Relaxed structures from a DFT study of these cases:
- an In vacancy with added H near the interface of amorphous HfO2 on amorphous In2O3
- an In vacancy near the interface of amorphous HfO2 on amorphous In2O3

They can include metastable forms and reference structures, such as a clean host or a free molecule. Learned potentials proposed many of the starting structures, and made any amorphous part.

A periodic cell (Hf40In51O158, charge -1), relaxed in r2SCAN:
249
Lattice="11 0 0 0 11 0 0 0 26.2338" pbc="T T T"
O 9.527 7.099 0.212
Hf 7.68 8.127 0.231
O 5.808 9.401 0.273
O 0.045 4.553 0.432
Hf 5.752 5.387 0.381
In 1.885 5.646 0.456
O 4.025 6.337 0.461
O 1.032 0.85 0.563
In 9.81 0.226 0.659
O 7.716 0.884 0.762
O 2.739 3.665 1
O 2.734 9.724 1.051
In 4.136 8.238 1.279
In 5.736 0.297 1.442
In 0.773 2.917 1.493
O 3.793 1.257 1.618
O 6.687 6.998 1.613
O 8.678 9.29 1.646
In 10.788 8.23 1.838
O 9.888 1.963 1.931
O 1.653 7.21 1.931
In 7.92 2.872 2.149
O 5.66 4.51 2.158
In 2.124 0.133 2.469
O 6.111 1.958 2.707
In 4.199 3.03 2.762
O 8.418 4.776 2.885
O 1.104 4.741 2.975
O 0.222 10.091 2.97
O 4.315 7.515 3.231
O 5.707 10.141 3.243
O 1.41 1.929 3.3
In 7.527 9.13 3.344
In 6.655 5.842 3.463
In 2.485 6.353 3.655
O 10.22 7.38 3.74
In 10.244 5.215 3.769
In 10.263 1.384 3.94
O 8.233 2.056 4.2
O 3.556 4.487 4.213
O 7.301 7.497 4.495
O 2.688 10.446 4.465
In 6.358 0.861 4.63
O 4.311 1.948 4.702
O 10.495 3.302 4.758
In 1.632 3.543 4.767
O 8.075 10.45 4.826
In 4.278 8.898 4.869
In 0.827 9.434 4.918
O 2.233 7.877 5.12
O 6.603 4.806 5.354
O 10.87 0.391 5.625
In 9.125 7.423 5.594
O 1.238 5.412 5.746
In 5.022 3.511 5.848
In 8.366 3.462 5.779
O 9.406 5.392 5.82
O 5.029 10.607 6.028
In 3.183 0.718 6.135
O 4.629 7.333 6.22
O 6.626 2.101 6.41
O 2.002 2.472 6.517
O 10.483 8.837 6.472
In 9.139 10.512 6.576
In 2.804 6.386 6.786
In 6.201 6.239 7.054
O 7.883 7.455 7.194
O 4.303 4.768 7.263
O 9.742 3.063 7.429
In 10.813 5 7.411
In 0.412 1.551 7.55
O 1.803 10.781 7.637
O 7.369 10.022 7.671
In 5.852 0.457 7.909
O 4.102 1.658 8.037
O 9.941 0.314 8.298
O 1.812 4.994 8.323
O 2.32 7.753 8.296
O 7.384 4.839 8.357
O 10.654 6.875 8.508
In 0.688 9.075 8.493
In 3.178 3.472 8.603
O 5.598 6.986 8.968
In 8.686 7.649 9.018
O 7.553 9.587 9.062
In 8.584 3.303 9.246
O 4.612 10.205 9.192
O 7.072 1.472 9.35
O 1.54 2.123 9.399
In 4.057 8.253 9.351
In 2.894 0.382 9.539
O 10.432 4.412 9.735
In 1.094 6.031 9.946
O 10.061 9.151 9.875
In 8.755 0.091 10.022
In 6.295 5.412 10.086
O 4.506 4.032 10.2
O 1.883 9.704 10.307
O 9.478 1.919 10.814
In 5.65 2.25 10.785
O 7.287 3.745 10.926
O 3.101 7.065 10.917
In 0.351 2.956 11.01
O 8.161 7.133 10.96
O 3.808 1.339 11.207
O 1.711 4.623 11.559
O 0.437 7.078 11.634
In 9.751 8.35 11.794
In 3.742 5.287 11.937
O 5.735 5.916 12.003
In 1.985 8.535 11.986
O 8.709 10.255 12.047
O 6.718 1.346 12.334
In 8.251 2.867 12.5
O 0.971 1.745 12.791
O 10.146 3.796 12.83
In 3.032 2.145 12.938
In 7.217 7.011 12.882
In 0.082 5.572 13.064
O 4.408 3.63 13.175
O 5.974 8.733 13.24
O 0.242 9.244 13.235
In 6.921 10.534 13.224
O 9.31 7.119 13.515
In 10.101 10.938 13.549
O 3.202 9.008 13.567
O 9.174 1.71 14.033
O 3.849 6.102 14.125
O 7.133 3.654 14.266
O 1.403 4.149 14.302
O 3.603 0.984 14.568
Hf 0.097 2.692 14.579
O 6.379 6.369 14.717
O 8.796 9.551 14.709
In 2.166 10.436 14.721
Hf 5.313 4.459 14.807
O 0.645 6.573 14.806
Hf 4.601 8.077 14.766
O 0.42 0.583 15.135
O 6.808 0.466 15.158
Hf 10.335 8.118 15.219
Hf 2.337 5.59 15.517
Hf 7.862 2.321 15.657
O 9.644 3.712 15.663
O 1.14 8.922 15.71
O 3.521 3.952 15.925
O 6.209 8.627 15.951
O 3.795 9.801 16.082
Hf 4.846 0.671 16.216
O 5.835 2.66 16.316
O 9.085 6.632 16.288
O 3.347 7.25 16.324
Hf 8.011 10.168 16.539
O 9.075 0.918 16.592
O 0.875 2.495 16.572
Hf 7.047 6.953 16.623
O 5.649 5.392 16.78
O 9.987 9.447 16.946
Hf 9.34 4.812 17.287
Hf 2.254 8.62 17.346
Hf 0.04 0.835 17.395
O 1.68 5.133 17.376
O 8.007 3.302 17.509
O 6.194 10.838 17.529
O 3.588 1.229 17.632
Hf 2.515 3.206 17.65
O 7.828 8.463 17.84
O 1.438 10.474 17.91
Hf 6.189 4.015 18.042
O 0.619 7.554 18.078
O 7.605 5.665 18.304
O 4.34 3.48 18.572
O 10.56 4.517 18.775
O 8.429 10.487 18.828
O 1.448 1.755 18.948
Hf 9.913 8.679 18.859
O 10.037 1.627 19.046
O 3.137 9.128 19.155
Hf 6.531 9.746 19.153
Hf 1.163 5.9 19.345
O 5.8 7.881 19.295
Hf 2.869 0.223 19.384
O 3.091 6.362 19.542
O 2.084 3.97 19.637
O 9.002 7.263 19.922
O 4.909 10.746 19.961
Hf 0.191 2.997 20.136
O 6.071 4.504 20.118
Hf 7.1 6.448 20.244
O 10.449 9.986 20.275
Hf 8.911 0.659 20.449
Hf 4.048 3.698 20.544
Hf 3.986 7.761 20.462
O 7.159 1.839 20.608
O 0.437 7.508 20.583
O 3.617 1.744 20.803
O 7.158 10.274 21.077
O 0.24 4.968 21.17
O 1.877 10.813 21.206
O 8.4 5.165 21.273
O 9.543 2.539 21.36
O 5.433 6.758 21.464
Hf 5.599 0.806 21.583
Hf 0.812 9.152 21.723
Hf 7.408 3.53 21.847
Hf 9.865 6.567 21.834
O 1.055 2.527 21.991
O 3.16 4.761 21.98
O 7.766 7.612 22.022
O 2.743 8.149 21.992
O 5.33 2.873 22.177
O 9.286 0.175 22.406
O 9.981 8.565 22.624
O 4.212 10.953 22.745
Hf 2.44 1.117 22.829
Hf 8.025 9.596 22.906
Hf 1.279 4.484 23.007
O 6.401 4.853 23.145
O 0.684 6.528 23.125
Hf 10.183 1.849 23.321
Hf 6.392 6.871 23.37
O 6.74 0.368 23.526
O 8.15 2.803 23.53
Hf 4.401 4.431 23.632
O 6.119 8.893 23.622
O 0.78 0.661 23.838
O 2.965 2.859 23.819
O 1.132 9.099 23.797
O 9.276 6.289 23.881
O 4.475 6.494 23.868
O 10.715 3.724 24.012
Hf 2.58 7.363 23.952
O 2.471 5.253 24.503
Hf 4.998 10.334 24.554
Hf 10.457 7.905 24.661
O 8.556 9.018 24.796
O 3.123 0.479 24.861
O 3.488 8.937 24.913
O 9.331 1.184 25.06
Hf 7.403 1.833 25.158
In 9.415 4.859 25.443
O 6.878 6.569 25.351
O 5.027 3.856 25.475
Hf 1.725 10.171 25.539
O 5.482 1.105 25.634
O 1.254 7.359 25.554
In 3.565 2.249 25.906
O 7.781 3.688 26.227
O 10.846 9.491 26.212

A periodic cell (Hf40In51O158, net moment 1 μB), relaxed in r2SCAN:
249
Lattice="11 0 0 0 11 0 0 0 26.2338" pbc="T T T"
O 7.778 3.701 0.005
O 9.535 7.112 0.226
Hf 7.688 8.124 0.242
O 5.806 9.391 0.298
Hf 5.785 5.366 0.38
In 1.894 5.638 0.447
O 0.037 4.562 0.453
O 4.046 6.305 0.468
O 1.031 0.854 0.562
In 9.802 0.226 0.656
O 7.712 0.905 0.777
O 2.746 3.654 0.996
O 2.717 9.724 1.047
In 4.101 8.221 1.24
In 5.738 0.28 1.454
In 0.78 2.903 1.465
O 3.802 1.25 1.621
O 6.739 6.961 1.628
O 8.663 9.305 1.678
In 10.803 8.234 1.829
O 9.901 1.956 1.937
O 1.669 7.206 1.926
In 7.923 2.826 2.143
O 5.687 4.485 2.163
In 2.128 0.132 2.456
O 6.112 1.937 2.741
In 4.212 3.024 2.751
O 1.135 4.731 2.971
O 8.418 4.693 2.967
O 0.227 10.096 2.992
O 4.318 7.533 3.208
O 1.417 1.924 3.295
O 5.702 10.142 3.285
In 7.509 9.105 3.369
In 6.677 5.816 3.464
In 10.27 5.204 3.733
In 2.504 6.363 3.653
O 10.224 7.357 3.713
In 10.307 1.37 3.938
O 8.257 1.964 4.214
O 3.6 4.5 4.203
O 7.315 7.459 4.518
O 2.702 10.469 4.47
In 6.348 0.859 4.655
O 4.299 1.968 4.724
In 1.671 3.533 4.738
O 10.51 3.301 4.764
In 4.282 8.929 4.831
In 0.852 9.452 4.934
O 7.952 10.345 4.972
O 2.254 7.892 5.12
O 6.655 4.834 5.413
O 10.818 0.367 5.649
In 9.168 7.411 5.574
In 8.415 3.446 5.718
O 1.32 5.413 5.711
In 5.031 3.561 5.819
O 9.448 5.394 5.824
In 3.153 0.739 6.142
O 5.026 10.638 6.072
O 4.658 7.384 6.196
O 6.624 2.131 6.425
O 1.946 2.468 6.505
O 10.517 8.818 6.465
In 9.107 10.423 6.62
In 2.86 6.405 6.785
In 6.26 6.362 7.014
O 7.942 7.638 7.202
O 4.368 4.792 7.283
In 10.923 4.934 7.326
O 9.739 3.085 7.439
In 0.372 1.519 7.549
O 1.75 10.768 7.642
In 5.792 0.533 7.892
O 7.226 9.855 7.899
O 4.038 1.66 8.034
O 9.815 0.343 8.288
O 1.863 4.981 8.299
O 2.341 7.755 8.302
O 10.768 6.789 8.42
O 7.672 5.182 8.509
In 0.649 9.016 8.481
In 3.204 3.477 8.615
O 5.576 6.975 8.935
In 8.787 7.137 8.996
O 7.331 9.612 9.215
O 4.566 10.233 9.202
O 7.029 1.444 9.334
In 8.66 3.383 9.278
O 1.503 2.123 9.387
In 4.07 8.265 9.357
In 2.822 0.373 9.559
O 9.879 9.019 9.698
O 10.476 4.45 9.775
In 1.171 6.017 9.935
In 8.718 0.127 10.044
In 6.27 5.444 10.118
O 4.529 4.041 10.199
O 1.738 9.725 10.318
O 9.474 1.953 10.791
In 5.629 2.239 10.813
O 7.27 3.733 10.883
O 3.102 7.083 10.918
In 0.367 2.963 11.028
O 8.138 7.07 10.965
O 3.763 1.365 11.201
O 1.741 4.626 11.555
O 0.413 7.08 11.575
In 9.719 8.352 11.706
In 3.74 5.302 11.977
O 5.724 5.93 12.024
In 1.956 8.541 11.989
O 8.744 10.263 12.007
O 6.757 1.313 12.298
In 8.24 2.883 12.497
O 0.954 1.739 12.782
O 10.139 3.81 12.817
In 7.221 7.008 12.908
In 3.013 2.167 12.957
In 0.052 5.598 13.043
O 4.426 3.622 13.17
O 5.982 8.737 13.227
O 0.209 9.22 13.209
In 6.97 10.519 13.252
O 9.309 7.14 13.48
In 10.134 10.954 13.525
O 3.196 9.018 13.552
O 9.176 1.714 14.017
O 3.837 6.103 14.118
O 7.131 3.654 14.25
O 1.404 4.148 14.279
O 3.602 1.001 14.569
Hf 0.09 2.705 14.582
O 6.362 6.37 14.726
O 8.777 9.588 14.671
In 2.179 10.446 14.732
Hf 5.311 4.456 14.821
O 0.631 6.575 14.788
Hf 4.599 8.092 14.763
O 0.429 0.594 15.126
O 6.805 0.484 15.157
Hf 10.327 8.135 15.182
Hf 2.325 5.595 15.509
Hf 7.866 2.329 15.654
O 9.639 3.723 15.653
O 1.135 8.926 15.69
O 3.514 3.958 15.918
O 6.223 8.64 15.932
O 3.808 9.805 16.069
Hf 4.849 0.682 16.216
O 5.836 2.677 16.307
O 9.067 6.638 16.266
O 3.338 7.259 16.309
Hf 8.006 10.173 16.532
O 9.078 0.924 16.584
O 0.869 2.51 16.568
Hf 7.04 6.96 16.63
O 5.644 5.396 16.789
O 9.967 9.426 16.915
Hf 9.338 4.825 17.282
Hf 2.237 8.619 17.341
Hf 0.041 0.853 17.394
O 1.677 5.142 17.371
O 8.01 3.311 17.502
O 6.196 10.847 17.527
O 3.585 1.234 17.629
Hf 2.514 3.215 17.651
O 7.818 8.471 17.841
O 1.429 10.48 17.893
Hf 6.193 4.021 18.049
O 0.613 7.561 18.08
O 7.609 5.671 18.306
O 4.341 3.484 18.569
O 10.557 4.525 18.773
Hf 9.899 8.686 18.847
O 8.434 10.491 18.82
O 1.445 1.761 18.942
O 10.033 1.635 19.045
O 3.128 9.133 19.144
Hf 6.532 9.751 19.152
Hf 1.161 5.905 19.346
O 5.797 7.887 19.291
Hf 2.866 0.226 19.379
O 3.089 6.368 19.541
O 2.082 3.974 19.635
O 8.999 7.275 19.923
O 4.905 10.744 19.96
Hf 0.187 3.003 20.136
O 6.07 4.51 20.12
Hf 7.098 6.456 20.248
O 10.448 9.986 20.268
Hf 8.911 0.66 20.448
Hf 4.047 3.703 20.543
Hf 3.983 7.771 20.456
O 7.16 1.843 20.607
O 0.438 7.504 20.589
O 3.618 1.746 20.801
O 7.161 10.277 21.077
O 0.238 4.968 21.172
O 1.875 10.816 21.203
O 8.4 5.169 21.271
O 9.542 2.541 21.365
O 5.43 6.772 21.464
Hf 5.597 0.811 21.578
Hf 0.808 9.154 21.718
Hf 7.409 3.535 21.846
Hf 9.864 6.57 21.833
O 1.052 2.527 21.992
O 3.159 4.762 21.982
O 7.767 7.613 22.028
O 2.741 8.155 21.99
O 5.331 2.878 22.175
O 9.289 0.175 22.407
O 9.98 8.566 22.627
O 4.215 10.954 22.747
Hf 2.44 1.118 22.824
Hf 8.028 9.597 22.909
Hf 1.28 4.484 23.006
O 6.401 4.86 23.145
O 0.683 6.526 23.129
Hf 10.184 1.848 23.32
Hf 6.384 6.877 23.371
O 6.742 0.377 23.531
O 8.153 2.817 23.537
Hf 4.402 4.433 23.631
O 6.122 8.9 23.627
O 0.782 0.66 23.843
O 2.97 2.857 23.819
O 1.13 9.098 23.797
O 9.28 6.288 23.89
O 4.47 6.496 23.867
Hf 2.577 7.363 23.945
O 10.724 3.718 24.023
O 2.471 5.251 24.507
Hf 4.997 10.334 24.552
Hf 10.456 7.902 24.663
O 8.559 9.02 24.804
O 3.125 0.477 24.86
O 3.489 8.931 24.925
O 9.321 1.185 25.062
Hf 7.396 1.835 25.149
In 9.422 4.845 25.433
O 6.872 6.583 25.356
O 5.044 3.842 25.47
Hf 1.719 10.176 25.525
O 5.486 1.092 25.645
O 1.255 7.36 25.558
In 3.577 2.245 25.898
O 10.844 9.496 26.223

A periodic cell (Hf40In51O158, charge +1), relaxed in r2SCAN:
249
Lattice="11 0 0 0 11 0 0 0 26.2338" pbc="T T T"
O 7.795 3.748 0.042
O 9.573 7.125 0.224
Hf 7.723 8.149 0.232
O 5.845 9.399 0.322
Hf 5.843 5.346 0.393
In 1.943 5.661 0.424
O 0.077 4.597 0.469
O 4.108 6.303 0.498
O 1.07 0.858 0.582
In 9.829 0.244 0.654
O 7.735 0.941 0.797
O 2.791 3.672 1.004
O 2.773 9.721 1.059
In 4.158 8.221 1.26
In 0.829 2.921 1.449
In 5.771 0.289 1.471
O 3.839 1.26 1.635
O 6.825 7.005 1.698
O 8.701 9.322 1.671
In 10.839 8.227 1.805
O 9.941 2.001 1.915
O 1.719 7.208 1.931
In 7.949 2.836 2.16
O 5.732 4.49 2.19
In 2.174 0.134 2.462
O 6.146 1.935 2.787
In 4.249 3.019 2.768
O 1.176 4.731 3.002
O 0.287 10.074 2.971
O 8.421 4.66 3.132
O 4.404 7.481 3.239
O 1.463 1.939 3.296
In 7.494 9.03 3.311
O 5.704 10.113 3.296
In 6.669 5.837 3.515
In 2.574 6.326 3.622
O 10.239 7.357 3.711
In 10.319 5.222 3.77
In 10.378 1.421 3.9
O 8.328 1.921 4.215
O 3.637 4.47 4.235
O 2.753 10.428 4.49
O 7.328 7.478 4.624
In 6.384 0.826 4.671
O 4.314 1.907 4.745
O 10.542 3.335 4.798
In 1.71 3.526 4.767
In 4.324 8.893 4.849
In 0.902 9.394 4.878
O 7.994 10.328 4.865
O 2.288 7.834 5.109
O 6.627 4.837 5.45
O 10.973 0.401 5.583
In 9.193 7.424 5.583
In 8.416 3.459 5.661
O 1.287 5.384 5.753
In 5.059 3.476 5.851
O 9.413 5.432 5.929
O 5.073 10.575 6.125
In 3.184 0.699 6.174
O 4.642 7.395 6.293
O 6.684 2.116 6.411
O 10.505 8.837 6.402
In 9.225 10.564 6.413
O 2.006 2.463 6.544
In 2.815 6.399 6.797
In 6.129 6.211 7.097
O 4.363 4.746 7.281
O 7.588 9.151 7.335
O 9.72 3.014 7.403
In 10.921 4.873 7.371
O 7.885 7.703 7.412
In 0.402 1.514 7.555
O 1.749 10.744 7.672
In 5.768 0.297 8.002
O 4.074 1.583 8.087
O 9.831 0.268 8.204
O 1.869 4.948 8.326
O 10.811 6.827 8.366
O 2.291 7.721 8.365
O 7.638 5.202 8.477
In 0.572 9.034 8.492
In 3.202 3.421 8.617
O 7.189 9.68 8.575
O 5.519 6.909 8.993
In 8.605 3.268 9.21
In 8.926 6.864 9.15
O 4.494 10.169 9.339
O 7.002 1.319 9.359
O 1.464 2.129 9.388
In 4.036 8.211 9.408
In 2.757 0.345 9.608
O 10.344 4.51 9.668
O 9.754 8.972 9.691
In 1.266 6.102 9.912
In 8.677 10.994 9.932
O 4.504 4.014 10.212
In 6.262 5.422 10.188
O 1.607 9.729 10.346
O 9.455 1.888 10.7
In 5.577 2.191 10.807
O 7.247 3.67 10.801
In 0.29 3.004 10.989
O 8.067 7.004 10.999
O 3.07 7.084 10.978
O 3.701 1.353 11.217
O 1.681 4.645 11.509
O 0.346 7.09 11.527
In 9.651 8.362 11.729
In 3.697 5.274 12.008
In 1.89 8.554 12.023
O 8.691 10.275 11.961
O 5.706 5.851 12.098
O 6.694 1.325 12.323
In 8.197 2.864 12.462
O 10.088 3.825 12.741
O 0.888 1.752 12.755
In 2.951 2.161 12.97
In 0.014 5.607 13.02
In 7.18 6.995 12.956
O 4.367 3.609 13.189
O 5.952 8.736 13.215
O 0.146 9.215 13.208
In 6.95 10.52 13.259
O 9.268 7.145 13.48
In 10.124 10.99 13.473
O 3.16 9.04 13.556
O 9.149 1.732 13.992
O 3.795 6.115 14.112
O 7.103 3.671 14.223
O 1.368 4.161 14.247
O 3.573 1.017 14.583
Hf 0.058 2.717 14.576
O 8.755 9.624 14.645
Hf 5.28 4.465 14.823
O 6.308 6.389 14.757
O 0.6 6.593 14.756
Hf 4.571 8.112 14.772
In 2.162 10.465 14.764
O 0.403 0.609 15.106
O 6.785 0.504 15.154
Hf 10.3 8.162 15.173
Hf 2.288 5.612 15.501
Hf 7.843 2.354 15.635
O 9.618 3.753 15.625
O 1.116 8.928 15.686
O 3.481 3.979 15.914
O 6.214 8.665 15.923
O 3.8 9.813 16.072
Hf 4.838 0.702 16.218
O 5.816 2.7 16.294
O 9.036 6.659 16.261
O 3.311 7.269 16.305
Hf 7.99 10.2 16.52
O 9.062 0.952 16.57
O 0.85 2.526 16.555
Hf 7.012 6.982 16.652
O 5.624 5.406 16.803
O 9.946 9.445 16.897
Hf 9.328 4.846 17.275
Hf 2.215 8.631 17.348
Hf 0.02 0.876 17.391
O 1.645 5.159 17.365
O 7.998 3.334 17.48
O 6.187 10.869 17.528
O 3.576 1.254 17.629
Hf 2.499 3.236 17.651
O 7.807 8.499 17.841
O 1.419 10.503 17.874
Hf 6.185 4.037 18.055
O 0.592 7.583 18.085
O 7.604 5.686 18.311
O 4.328 3.505 18.566
O 10.539 4.545 18.778
Hf 9.88 8.712 18.838
O 8.431 10.516 18.818
O 1.434 1.782 18.938
O 10.023 1.66 19.046
O 3.11 9.155 19.144
Hf 6.529 9.771 19.153
Hf 1.148 5.924 19.349
O 5.794 7.9 19.276
Hf 2.858 0.247 19.375
O 3.079 6.389 19.532
O 2.073 3.997 19.637
O 8.995 7.3 19.924
O 4.899 10.757 19.96
Hf 0.18 3.026 20.139
O 6.06 4.532 20.125
Hf 7.098 6.476 20.254
O 10.449 10.003 20.261
Hf 3.984 7.788 20.444
Hf 8.911 0.68 20.451
Hf 4.043 3.724 20.541
O 7.162 1.864 20.611
O 0.442 7.514 20.601
O 3.625 1.765 20.798
O 7.161 10.297 21.082
O 0.236 4.986 21.183
O 1.877 10.843 21.206
O 8.399 5.189 21.272
O 9.544 2.56 21.374
O 5.438 6.811 21.472
Hf 5.593 0.835 21.569
Hf 0.813 9.176 21.71
Hf 9.865 6.591 21.836
Hf 7.415 3.554 21.854
O 1.058 2.55 21.999
O 3.166 4.785 21.989
O 7.777 7.633 22.036
O 2.749 8.176 21.982
O 5.334 2.902 22.179
O 9.299 0.196 22.409
O 9.993 8.588 22.628
Hf 2.445 1.137 22.832
O 4.229 10.977 22.756
Hf 8.042 9.618 22.911
Hf 1.287 4.505 23.009
O 0.688 6.545 23.148
O 6.411 4.881 23.154
Hf 10.197 1.867 23.324
Hf 6.398 6.896 23.381
O 6.759 0.403 23.548
O 8.163 2.85 23.554
Hf 4.414 4.451 23.634
O 6.151 8.919 23.653
O 2.986 2.874 23.83
O 1.152 9.124 23.79
O 0.791 0.685 23.853
O 9.286 6.31 23.896
O 4.484 6.516 23.871
Hf 2.599 7.389 23.932
O 10.741 3.734 24.04
O 2.488 5.274 24.511
Hf 5.018 10.359 24.553
Hf 10.485 7.921 24.654
O 8.592 9.044 24.81
O 3.14 0.491 24.871
O 3.519 8.948 24.919
O 9.332 1.205 25.07
Hf 7.411 1.852 25.152
In 9.457 4.868 25.441
O 6.883 6.605 25.385
O 5.077 3.856 25.476
Hf 1.756 10.168 25.537
O 1.296 7.406 25.565
O 5.507 1.103 25.666
In 3.604 2.256 25.903
O 10.873 9.515 26.222

A periodic cell (Hf40In51O158, charge +3), relaxed in r2SCAN:
249
Lattice="11 0 0 0 11 0 0 0 26.2338" pbc="T T T"
O 10.894 9.468 0.054
O 10.999 4.495 0.181
Hf 5.31 5.463 0.168
Hf 7.729 8.222 0.293
O 5.839 9.477 0.266
O 9.509 7.228 0.38
O 1.108 0.777 0.53
In 9.784 0.207 0.563
O 7.695 0.874 0.654
O 3.744 6.519 0.716
In 1.629 5.701 0.836
O 2.727 3.656 0.973
In 0.72 2.865 1.298
O 2.796 9.571 1.273
In 5.747 0.353 1.377
In 4.458 8.328 1.539
O 3.783 1.235 1.571
O 8.656 9.507 1.71
O 9.894 1.939 1.806
In 7.942 2.862 1.935
O 5.566 4.743 2.007
O 6.62 7.554 2.003
In 10.586 8.453 2.016
O 1.186 7.187 2.386
In 2.146 0.163 2.486
O 6.084 2.098 2.57
In 4.188 3.131 2.598
O 0.792 4.607 2.675
O 8.273 4.671 3.104
O 0.212 10.224 3.178
O 1.33 1.938 3.257
O 5.678 10.188 3.256
In 6.571 5.965 3.411
O 4.218 7.601 3.536
In 7.523 9.019 3.452
In 10.175 5.53 3.649
In 10.284 1.401 3.849
O 9.539 7.621 3.754
In 2.399 6.578 3.943
O 8.244 1.877 3.965
O 3.374 4.594 4.106
In 6.341 0.944 4.503
In 1.467 3.645 4.504
O 2.688 10.591 4.548
O 4.305 2.073 4.566
O 10.344 3.417 4.794
O 6.932 7.526 4.896
In 4.282 9.155 4.936
O 7.844 10.328 5.051
In 8.22 3.623 5.225
O 0.884 5.675 5.197
In 0.825 9.686 5.151
O 6.323 4.94 5.267
O 2.274 8.102 5.502
O 10.748 0.571 5.71
In 4.661 3.798 5.719
O 9.043 5.563 5.674
In 8.906 7.611 5.88
In 3.192 1 6.09
O 6.722 2.409 6.101
O 5.088 10.802 6.132
O 1.839 2.733 6.385
O 10.338 9.008 6.536
In 9.019 10.742 6.662
In 10.7 4.959 6.836
In 6.096 6.456 6.779
O 4.652 8.101 6.939
O 4.202 5.382 7.133
In 2.749 6.968 7.237
O 4.208 2.49 7.418
In 0.337 1.732 7.501
O 9.692 3.185 7.5
O 1.912 0.036 7.595
O 7.373 8.066 7.552
In 6.039 1.593 7.838
In 5.816 9.612 7.842
O 1.528 5.196 7.976
O 10.043 6.548 8.095
O 7.448 10.997 8.074
O 10.155 0.253 8.428
In 2.884 3.732 8.446
O 7.186 5.408 8.559
In 0.396 9.455 8.608
O 1.64 7.817 8.72
O 4.779 0.147 8.981
In 8.398 7.184 9.168
O 1.46 2.322 9.336
In 8.64 3.614 9.28
O 6.64 2.658 9.537
In 2.707 0.518 9.575
In 0.581 6.132 9.62
O 9.624 8.963 9.687
In 8.684 10.969 10.004
O 3.975 4.284 10.107
O 10.212 4.612 10.146
In 5.943 4.683 10.072
O 1.452 10.112 10.412
O 9.25 2.032 10.661
In 5.622 1.085 10.856
O 3.371 7.224 10.914
O 6.812 10.384 10.885
O 4.771 7.549 11.05
In 0.253 2.954 11.081
O 7.936 7.482 11.128
O 3.626 1.331 11.278
O 1.495 4.759 11.428
O 0.446 7.215 11.407
O 7.46 4.57 11.52
O 5.375 6.323 11.537
In 9.713 8.407 11.803
In 1.982 8.668 11.78
In 3.435 5.239 11.964
O 9.157 10.427 12.038
In 8.254 2.89 12.505
O 6.658 1.54 12.573
O 0.927 1.642 12.725
In 7.403 6.328 12.731
O 10.201 3.764 12.919
In 0.066 5.622 12.865
In 7.262 10.568 13.047
In 3.01 2.233 13.066
O 4.47 3.748 13.101
O 0.398 9.104 13.257
O 3.322 9.066 13.341
O 9.394 6.963 13.403
In 10.458 10.96 13.52
O 6.322 8.666 13.71
O 3.478 6.269 13.853
O 9.289 1.643 14.019
O 1.679 3.902 14.125
O 7.334 3.617 14.379
O 3.719 0.919 14.5
O 6.182 6.151 14.451
Hf 0.166 2.679 14.576
Hf 4.433 7.934 14.574
O 9.068 9.507 14.632
In 2.303 10.339 14.7
O 0.619 6.302 14.79
Hf 5.436 4.137 14.852
O 7.023 0.336 15.072
O 0.642 0.57 15.164
Hf 10.45 8.004 15.159
O 6.512 8.576 15.196
Hf 2.363 5.459 15.448
Hf 8.032 2.152 15.663
O 9.752 3.577 15.735
O 1.257 8.796 15.706
O 3.612 3.85 15.868
O 3.948 9.625 15.97
Hf 4.979 0.581 16.138
O 9.051 6.397 16.121
O 5.933 2.512 16.233
O 3.488 7.097 16.236
Hf 7.11 6.736 16.363
Hf 8.16 10.018 16.446
O 9.278 0.729 16.601
O 0.992 2.522 16.559
O 5.775 5.206 16.67
O 9.873 8.866 16.973
Hf 9.382 4.715 17.313
Hf 2.429 8.496 17.346
Hf 0.234 0.845 17.389
O 1.849 5.086 17.372
O 7.167 8.38 17.414
O 6.353 10.824 17.418
O 3.634 1.096 17.489
O 8.086 3.159 17.544
Hf 2.642 3.138 17.627
O 1.435 10.295 17.942
Hf 6.316 3.93 18.073
O 7.64 5.624 18.236
O 0.869 7.46 18.155
O 4.474 3.333 18.546
O 10.667 4.483 18.757
O 8.543 10.138 18.769
O 1.564 1.67 18.904
O 10.129 1.534 18.992
Hf 10.252 8.616 19.02
O 3.353 9.008 19.105
Hf 6.546 9.658 19.055
Hf 2.988 0.113 19.326
Hf 1.307 5.822 19.379
O 2.184 3.883 19.598
O 5.861 7.859 19.55
O 3.23 6.261 19.676
O 9.024 7.311 19.821
O 5.016 10.802 19.816
Hf 0.268 2.928 20.087
O 6.146 4.487 20.104
Hf 8.944 0.532 20.346
Hf 7.146 6.426 20.285
O 10.545 10.035 20.406
O 7.219 1.794 20.523
Hf 4.122 3.634 20.514
Hf 4.056 7.676 20.65
O 0.461 7.572 20.654
O 3.667 1.671 20.793
O 7.175 10.195 20.998
O 0.351 4.969 21.145
O 2.111 10.611 21.094
O 9.607 2.453 21.27
O 8.498 5.136 21.268
Hf 5.674 0.748 21.506
O 5.485 6.634 21.662
Hf 7.497 3.471 21.783
O 1.145 2.477 21.904
Hf 9.916 6.581 21.864
Hf 0.876 9.238 21.944
O 3.225 4.667 21.957
O 7.839 7.546 22.014
O 5.412 2.821 22.121
O 2.76 8.004 22.174
O 9.155 0.144 22.319
Hf 2.521 1.017 22.692
O 10.007 8.545 22.738
O 4.29 10.861 22.68
Hf 8.022 9.53 22.882
Hf 1.319 4.416 22.98
O 0.728 0.268 23.209
Hf 10.235 1.686 23.159
O 6.518 4.734 23.213
O 0.515 6.386 23.299
O 6.766 0.259 23.479
O 8.224 2.725 23.454
Hf 6.628 6.721 23.523
Hf 4.46 4.327 23.574
O 6.165 8.756 23.648
O 2.997 2.733 23.78
O 10.755 3.543 23.88
O 9.029 6.276 23.943
O 1.179 8.904 23.991
Hf 2.638 7.229 24.142
O 4.686 6.296 24.243
O 2.54 5.173 24.408
Hf 5.007 10.231 24.502
O 2.994 0.316 24.773
Hf 10.448 7.819 24.788
O 8.558 9.01 24.84
O 9.389 1.057 24.93
Hf 7.413 1.694 25.023
O 3.58 8.819 25.025
In 9.377 4.578 25.16
O 5.427 1.05 25.515
O 4.94 3.758 25.468
O 6.824 6.587 25.664
O 1.279 7.276 25.73
Hf 1.853 9.935 25.73
In 3.477 2.132 25.832
O 7.849 3.499 26.098
